Relaxed structures: Ca(111) on Sc2O3(110) (bixbyite structure)

The metal film is strained to fit the substrate, and the learned potential PET-MAD placed it. DFT then relaxed the substrate's upper half and the film's two nearest planes, with the rest of the film rigid.

The strained film alone (44 Ca atoms), relaxed in r2SCAN+rVV10:
44
Lattice="5.6656 8.0123 0 -11.3311 8.0123 0 0 0 35.3526" pbc="T T F"
Ca -1.476 1.53 20.16
Ca -4.054 4.445 20.159
Ca -0.449 5.173 20.162
Ca 3.157 5.904 20.156
Ca -6.628 7.362 20.155
Ca -3.026 8.088 20.157
Ca 0.58 8.819 20.161
Ca -9.2 10.276 20.155
Ca -5.595 11.005 20.153
Ca -1.992 11.728 20.16
Ca -4.566 14.648 20.161
Ca -3.416 2.418 23.341
Ca 0.189 3.143 23.345
Ca -5.991 5.332 23.34
Ca -2.385 6.059 23.34
Ca 1.22 6.787 23.341
Ca 4.823 7.513 23.345
Ca -8.568 8.243 23.34
Ca -4.96 8.973 23.34
Ca -1.355 9.702 23.344
Ca -7.537 11.884 23.342
Ca -3.931 12.615 23.346
Ca -1.7 4.016 26.589
Ca 1.905 4.744 26.589
Ca -7.881 6.201 26.589
Ca -4.276 6.929 26.589
Ca -0.67 7.657 26.589
Ca 2.935 8.386 26.589
Ca -10.456 9.114 26.589
Ca -6.851 9.843 26.589
Ca -3.245 10.571 26.589
Ca 0.36 11.299 26.589
Ca -5.821 13.485 26.589
Ca -1.185 1.83 29.793
Ca -3.76 4.744 29.793
Ca -0.155 5.472 29.793
Ca 3.45 6.201 29.793
Ca -6.336 7.657 29.793
Ca -2.73 8.386 29.793
Ca 0.875 9.114 29.793
Ca -8.911 10.571 29.793
Ca -5.306 11.299 29.793
Ca -1.7 12.028 29.793
Ca -4.276 14.941 29.793

The substrate's slab alone (96 O and 64 Sc atoms), relaxed in r2SCAN+rVV10:
160
Lattice="5.6656 8.0123 0 -11.3311 8.0123 0 0 0 35.3526" pbc="T T F"
O -3.72 6.732 5.508
O -5.975 9.213 5.5
O 2.523 9.213 5.5
O -6.553 14.744 5.508
Sc 1.056 5.086 5.617
O -8.065 7.026 5.58
O 0.433 7.026 5.58
Sc -1.777 13.098 5.617
O 2.112 3.327 5.669
O -0.721 11.339 5.669
O -0.839 4.728 5.83
Sc -1.653 6.725 5.796
Sc -7.3 10.675 5.793
Sc 1.199 10.674 5.793
O -3.671 12.741 5.83
Sc -4.486 14.737 5.796
O -10.475 8.684 5.874
O -1.977 8.684 5.874
Sc -4.054 8.734 5.96
Sc 4.444 8.734 5.96
O -3.653 3.979 7
Sc -6.903 7.855 7.01
Sc 1.595 7.855 7.01
O -6.486 11.991 7
Sc 1.361 2.012 7.245
O -6.36 5.746 7.156
O 2.139 5.746 7.156
Sc -1.472 10.024 7.245
O -0.69 2.316 7.304
Sc -4.261 5.977 7.326
O -3.523 10.328 7.304
Sc -7.094 13.989 7.326
O -7.857 9.677 7.42
O 0.641 9.677 7.42
Sc -1.625 4.112 7.621
Sc -4.458 12.124 7.621
O -2.196 6.198 7.683
O -4.843 7.965 7.674
O 3.655 7.965 7.674
O -5.028 14.211 7.683
O -7.677 7.304 8.915
O 0.821 7.304 8.915
O -10.514 8.743 8.933
O -2.015 8.743 8.933
Sc -7.31 11.159 8.887
Sc 1.189 11.159 8.887
O 1.894 3.238 8.996
O -0.939 11.25 8.996
Sc -1.202 1.279 9.107
Sc -6.884 5.287 9.134
Sc 1.614 5.287 9.134
Sc -4.035 9.291 9.107
O -0.41 4.862 9.195
O -3.243 12.874 9.195
O -2.437 3.002 9.269
O -4.722 5.174 9.267
O -5.269 11.015 9.269
O -7.555 13.187 9.267
Sc -9.705 6.878 9.362
Sc -1.206 6.878 9.362
O -4.995 8.108 10.507
O 3.503 8.108 10.507
Sc -9.721 9.876 10.559
Sc -1.223 9.876 10.559
O -7.57 10.054 10.587
O 0.928 10.054 10.587
Sc -1.422 4.009 10.836
O -2.42 5.863 10.77
Sc -7.082 8.01 10.808
Sc 1.416 8.01 10.808
Sc -4.255 12.021 10.836
O -5.253 13.876 10.77
O -0.412 2.149 10.91
O -3.245 10.161 10.91
O -6.601 5.97 11.083
O 1.897 5.97 11.083
Sc -4.452 6.153 11.085
Sc 4.046 6.153 11.085
O -9.168 7.912 11.157
O -0.669 7.912 11.157
Sc -1.623 1.147 12.319
Sc -4.455 9.16 12.319
O 1.894 2.821 12.401
O -0.41 4.99 12.41
O -0.939 10.833 12.401
O -3.243 13.002 12.41
O -2.429 3.14 12.473
O -5.262 11.152 12.473
Sc -1.621 6.715 12.57
Sc -7.292 10.733 12.59
Sc 1.207 10.733 12.59
Sc -4.453 14.728 12.57
O -4.739 4.774 12.662
O -3.655 7.283 12.732
O 4.843 7.283 12.732
O -6.488 8.734 12.72
O 2.011 8.734 12.72
O -7.571 12.787 12.662
Sc -6.884 4.873 12.848
Sc 1.614 4.873 12.848
O -0.678 1.776 14.045
O -9.3 7.996 13.977
O -0.802 7.996 13.977
O -3.511 9.788 14.045
Sc -1.214 3.85 14.051
Sc -4.047 11.862 14.051
Sc 1.414 2.002 14.259
Sc -4.259 6.008 14.293
Sc 4.239 6.008 14.293
O -6.333 6.34 14.259
O 2.166 6.34 14.259
Sc -1.419 10.014 14.259
O -2.172 5.66 14.366
O -5.005 13.672 14.366
Sc -7.302 8.164 14.513
Sc 1.196 8.164 14.513
O -7.841 10.243 14.574
O 0.657 10.243 14.574
O 0.822 4.009 14.651
O -2.011 12.021 14.651
Sc -1.652 7.106 15.805
Sc -4.485 15.118 15.805
O -2.045 3.248 15.867
O -4.858 4.715 15.919
O -3.761 7.241 15.9
O 4.737 7.241 15.9
O -4.877 11.261 15.867
O -7.69 12.728 15.919
Sc -1.217 1.267 16.063
Sc -6.862 5.294 16.142
Sc 1.636 5.294 16.142
O -10.402 9.211 16.133
O -1.903 9.211 16.133
Sc -4.05 9.279 16.063
O -8.081 7.011 16.218
O 0.417 7.011 16.218
O -6.116 8.893 16.156
O 2.382 8.893 16.156
Sc -6.947 10.852 16.459
Sc 1.552 10.852 16.459
O 0.706 4.085 17.477
Sc -4.012 5.781 17.463
O -1.918 5.99 17.459
O -2.127 12.097 17.477
Sc -6.845 13.793 17.463
O -4.751 14.003 17.459
Sc -1.466 3.984 17.646
Sc -7.094 7.987 17.609
Sc 1.405 7.986 17.609
Sc -4.298 11.997 17.646
Sc 1.151 2.216 17.805
O -5.894 6.429 17.837
O 2.604 6.429 17.837
O -8.177 9.72 17.815
O 0.322 9.72 17.815
Sc -1.681 10.229 17.805
O -0.846 1.958 17.983
O -3.678 9.97 17.983
O -3.442 3.921 18.063
O -6.275 11.934 18.063

The strained film alone (44 Ca atoms), relaxed in r2SCAN+rVV10:
44
Lattice="5.6656 8.0123 0 -11.3311 8.0123 0 0 0 35.3526" pbc="T T F"
Ca -4.698 3.823 20.024
Ca -1.092 4.552 20.024
Ca 2.513 5.28 20.024
Ca -7.273 6.737 20.024
Ca -3.668 7.465 20.024
Ca -0.062 8.194 20.024
Ca 3.543 8.922 20.024
Ca -9.848 9.65 20.024
Ca -6.243 10.379 20.024
Ca -2.638 11.107 20.024
Ca -5.213 14.021 20.024
Ca -0.501 2.543 23.209
Ca -6.681 4.729 23.209
Ca -3.076 5.457 23.209
Ca 0.529 6.185 23.209
Ca 4.135 6.914 23.209
Ca -9.257 7.642 23.209
Ca -5.651 8.371 23.209
Ca -2.046 9.099 23.209
Ca 1.559 9.827 23.209
Ca -8.227 11.284 23.209
Ca -4.621 12.012 23.209
Ca 0.045 0.461 26.451
Ca -2.53 3.374 26.451
Ca 1.075 4.103 26.451
Ca -5.106 6.288 26.451
Ca -1.5 7.016 26.451
Ca 2.105 7.745 26.451
Ca -7.681 9.201 26.451
Ca -4.075 9.93 26.451
Ca -0.47 10.658 26.451
Ca -6.651 12.843 26.451
Ca -3.045 13.572 26.451
Ca -4.591 4.103 29.655
Ca -0.985 4.831 29.655
Ca 2.62 5.559 29.655
Ca -7.166 7.016 29.655
Ca -3.56 7.745 29.655
Ca 0.045 8.473 29.655
Ca 3.65 9.201 29.655
Ca -9.741 9.93 29.655
Ca -6.136 10.658 29.655
Ca -2.53 11.386 29.655
Ca -5.106 14.3 29.655
